Relaxed point defects in Hf6N (P-31m)

Each is one defect in a periodic cell, named by the atoms that it adds and removes. Nearby atoms may have rearranged, and its site needn't be the most stable one. Unless it was free, the lattice is the bulk crystal's, which may come from another functional.

Co in place of one Hf atom (CoHf47N8, net moment 1.8 μB), relaxed in r2SCAN:
56
Lattice="0 0 10.2446 5.5686 9.6451 0 -11.1372 0 0" pbc="T T T"
N -5.644 0 0.017
N -8.335 4.835 0
N -2.767 4.81 0
Hf -3.789 0 1.298
Hf -6.531 1.6 1.291
Hf -0.899 1.551 1.315
Hf -9.213 3.235 1.285
Hf -3.695 3.242 1.3
Hf -6.509 4.846 1.286
Hf -0.941 4.799 1.286
Hf -3.644 6.41 1.285
Hf 1.873 6.403 1.3
Hf -0.962 8.045 1.291
Hf 4.67 8.094 1.315
Co -9.586 0 1.421
Hf -7.421 0 3.804
Hf -1.818 0 3.819
Hf -10.192 1.539 3.781
Hf -4.678 1.58 3.813
Hf -1.861 3.236 3.817
Hf -7.407 3.277 3.83
Hf -4.595 4.84 3.812
Hf 0.973 4.805 3.812
Hf -7.43 6.409 3.817
Hf -1.839 6.368 3.83
Hf -4.623 8.106 3.781
Hf 0.891 8.065 3.813
N -11.133 0 5.107
N -5.578 0 5.106
N -2.786 4.816 5.123
N 2.783 4.83 5.123
Hf -9.306 0 6.425
Hf -3.743 0 6.408
Hf -6.477 1.571 6.418
Hf -0.88 1.575 6.425
Hf -9.261 3.242 6.421
Hf -3.698 3.243 6.42
Hf -6.527 4.829 6.417
Hf -0.959 4.816 6.417
Hf -3.693 6.403 6.421
Hf 1.871 6.402 6.42
Hf -6.448 8.07 6.425
Hf -0.908 8.074 6.418
Hf -7.427 0 8.94
Hf -1.824 0 8.946
Hf -1.867 3.234 8.945
Hf -7.418 3.26 8.939
Hf -4.587 4.835 8.95
Hf 0.982 4.81 8.95
Hf -1.849 6.385 8.939
Hf 3.702 6.411 8.945
Hf -10.191 1.554 9.001
Hf -4.677 1.572 8.953
Hf -4.623 8.091 9.001
Hf 0.891 8.073 8.953
N -0.007 0 10.225

Co in place of one N atom (CoHf48N7), relaxed in r2SCAN:
56
Lattice="0 0 10.2446 5.5686 9.6451 0 -11.1372 0 0" pbc="T T T"
Co -11.134 0.003 0.307
Hf -3.703 0.002 1.263
Hf -6.435 1.57 1.292
Hf -9.279 3.212 1.263
Hf -3.702 3.288 1.292
Hf -6.556 4.795 1.292
Hf -0.987 4.855 1.292
Hf -3.711 6.437 1.264
Hf 1.866 6.362 1.292
Hf -0.866 8.08 1.291
Hf -9.049 0.001 1.439
Hf -1.038 1.808 1.439
Hf -6.606 7.843 1.439
Hf -1.824 0.003 3.803
Hf -10.218 1.586 3.802
Hf -4.618 1.582 3.807
Hf -7.454 3.216 3.807
Hf 0.948 4.795 3.807
Hf -4.62 4.854 3.807
Hf -1.885 6.434 3.807
Hf -4.65 8.064 3.804
Hf 0.95 8.068 3.807
Hf -7.329 0.003 3.861
Hf -1.898 3.297 3.861
Hf -7.466 6.353 3.861
N -11.133 0.002 5.1
N -5.539 0.003 5.121
N -8.361 4.804 5.122
N -2.792 4.847 5.122
Hf -9.307 0.003 6.417
Hf -3.746 0.002 6.404
Hf -6.471 1.583 6.422
Hf -0.908 1.584 6.416
Hf -3.695 3.249 6.422
Hf -9.257 3.25 6.404
Hf -6.527 4.82 6.422
Hf -0.958 4.83 6.422
Hf -3.689 6.399 6.404
Hf 1.873 6.4 6.421
Hf -6.477 8.067 6.417
Hf -0.903 8.068 6.422
Hf -7.377 0.003 8.941
Hf -1.834 0.003 8.859
Hf -10.213 1.595 8.859
Hf -4.648 1.585 8.938
Hf -7.436 3.24 8.938
Hf -1.873 3.255 8.94
Hf -4.609 4.827 8.938
Hf 0.96 4.823 8.938
Hf -7.442 6.396 8.94
Hf -1.867 6.41 8.938
Hf -4.644 8.055 8.86
Hf 0.92 8.064 8.938
N -5.53 0.003 10.235
N -8.365 4.796 10.235
N -2.797 4.855 10.235
